Relaxed point defects in TeSiLi2O6 (R3)

Each is one defect in a periodic cell, named by the atoms that it adds and removes. Nearby atoms may have rearranged, and its site needn't be the most stable one. Unless it was free, the lattice is the bulk crystal's, which may come from another functional.

One O vacancy (Li26O77Si13Te13), relaxed in r2SCAN+rVV10:
129
Lattice="-2.4407 9.8639 4.6959 9.7628 -2.8183 4.6959 7.3221 7.0457 -4.6959" pbc="T T T"
Te 7.313 7.043 -2.463
O 8.846 4.08 -1.325
O 6.725 5.582 -1.332
O 11.565 5.589 -1.32
O 4.011 7.201 -1.349
O 8.86 7.247 -1.327
O 6.35 8.289 -1.347
O 9.124 9.816 -1.322
O 6.432 11.444 -1.325
O 4.105 4.075 -1.2
Li 14.738 5.685 -0.528
Li 2.407 1.421 -0.448
Li 4.981 5.685 -0.352
Li 9.774 5.724 -0.439
Li 7.312 9.849 -0.438
Li 4.886 14.125 -0.449
Li 9.523 3.114 0.322
Li 4.855 2.847 0.528
Li 2.417 7.017 0.528
Li 7.347 7.045 0.503
Li 12.225 7.029 0.479
Li 4.914 11.277 0.469
Li 9.789 11.276 0.493
O 3.206 0.2 1.309
O 0.981 1.328 1.287
O 5.81 1.368 1.341
O 3.072 2.7 1.309
O 7.939 2.711 1.295
O 0.778 4.422 1.31
O 5.663 4.436 1.322
O 10.53 4.399 1.335
O 15.425 4.404 1.277
O 8.315 5.541 1.317
O 13.174 5.499 1.29
O 3.432 5.551 1.324
O 0.641 6.913 1.316
O 5.538 6.918 1.309
O 10.413 6.917 1.316
O 15.268 6.903 1.271
O 3.24 8.633 1.302
O 8.128 8.653 1.322
O 12.982 8.656 1.31
O 5.891 9.779 1.304
O 10.767 9.791 1.331
O 3.107 11.125 1.285
O 7.985 11.14 1.3
O 5.698 12.887 1.297
O 10.566 12.887 1.32
O 3.449 13.998 1.31
O 8.333 14 1.299
O 5.54 15.372 1.296
O 12.699 2.577 1.374
Te 14.639 8.432 2.241
Te 7.345 12.671 2.239
Te 4.854 0.01 2.266
Te 2.421 4.224 2.266
Te 7.303 4.217 2.284
Te 12.174 4.215 2.284
Te -0.018 8.443 2.257
Te 4.891 8.448 2.257
Te 9.775 8.454 2.276
Te 2.511 12.638 2.266
Te 12.231 12.709 2.257
Si 2.418 1.412 2.418
Si 7.31 1.378 2.44
Si -0.012 5.626 2.427
Si 4.871 5.629 2.446
Si 9.741 5.635 2.441
Si 14.631 5.614 2.388
Si 2.438 9.826 2.423
Si 7.331 9.859 2.428
Si 12.218 9.874 2.438
Si 4.912 14.091 2.418
Si 9.771 14.101 2.431
Si 12.399 1.412 2.715
O 9.23 -1.318 3.232
O 8.793 1.265 3.322
O 14.01 6.972 3.344
O 6.395 0.2 3.409
O 11.378 0.283 3.376
O 3.888 1.253 3.388
O 6.689 2.772 3.388
O 3.988 4.414 3.39
O 8.876 4.419 3.391
O 1.474 5.479 3.386
O 6.361 5.486 3.391
O 11.241 5.482 3.384
O -0.626 6.99 3.382
O 4.265 7.002 3.377
O 9.15 7.001 3.382
O 1.558 8.629 3.375
O 6.454 8.653 3.374
O 11.333 8.66 3.399
O -0.935 9.732 3.356
O 3.927 9.697 3.367
O 8.823 9.73 3.387
O 13.706 9.699 3.375
O 1.852 11.213 3.374
O 6.724 11.235 3.38
O 11.627 11.251 3.398
O 4.077 12.839 3.355
O 8.898 12.87 3.376
O 11.257 13.953 3.384
O 11.62 2.778 3.475
Li 9.852 11.3 4.212
Li 4.871 2.799 4.277
Li 9.695 2.761 4.281
Li 2.431 7.038 4.279
Li 12.213 7.035 4.283
Li 7.342 7.067 4.314
Li 4.862 11.201 4.34
Li 9.752 0.011 4.958
Li 7.318 4.216 5.199
Li 4.833 8.446 5.203
Li 9.8 8.433 5.231
Li 0.013 8.455 5.178
Li 12.173 12.655 5.179
O 8.012 8.246 5.902
O 8.315 2.721 5.999
O 5.538 4.112 6.019
O 8.105 5.792 6.009
O 10.778 6.94 6.001
O 5.874 6.976 5.971
O 3.067 8.34 6.011
O 5.501 10.047 5.986
O 10.57 10.088 6.119
Te 7.368 9.992 6.671
Si 7.348 7.125 7.073
O 6.459 5.909 8.068
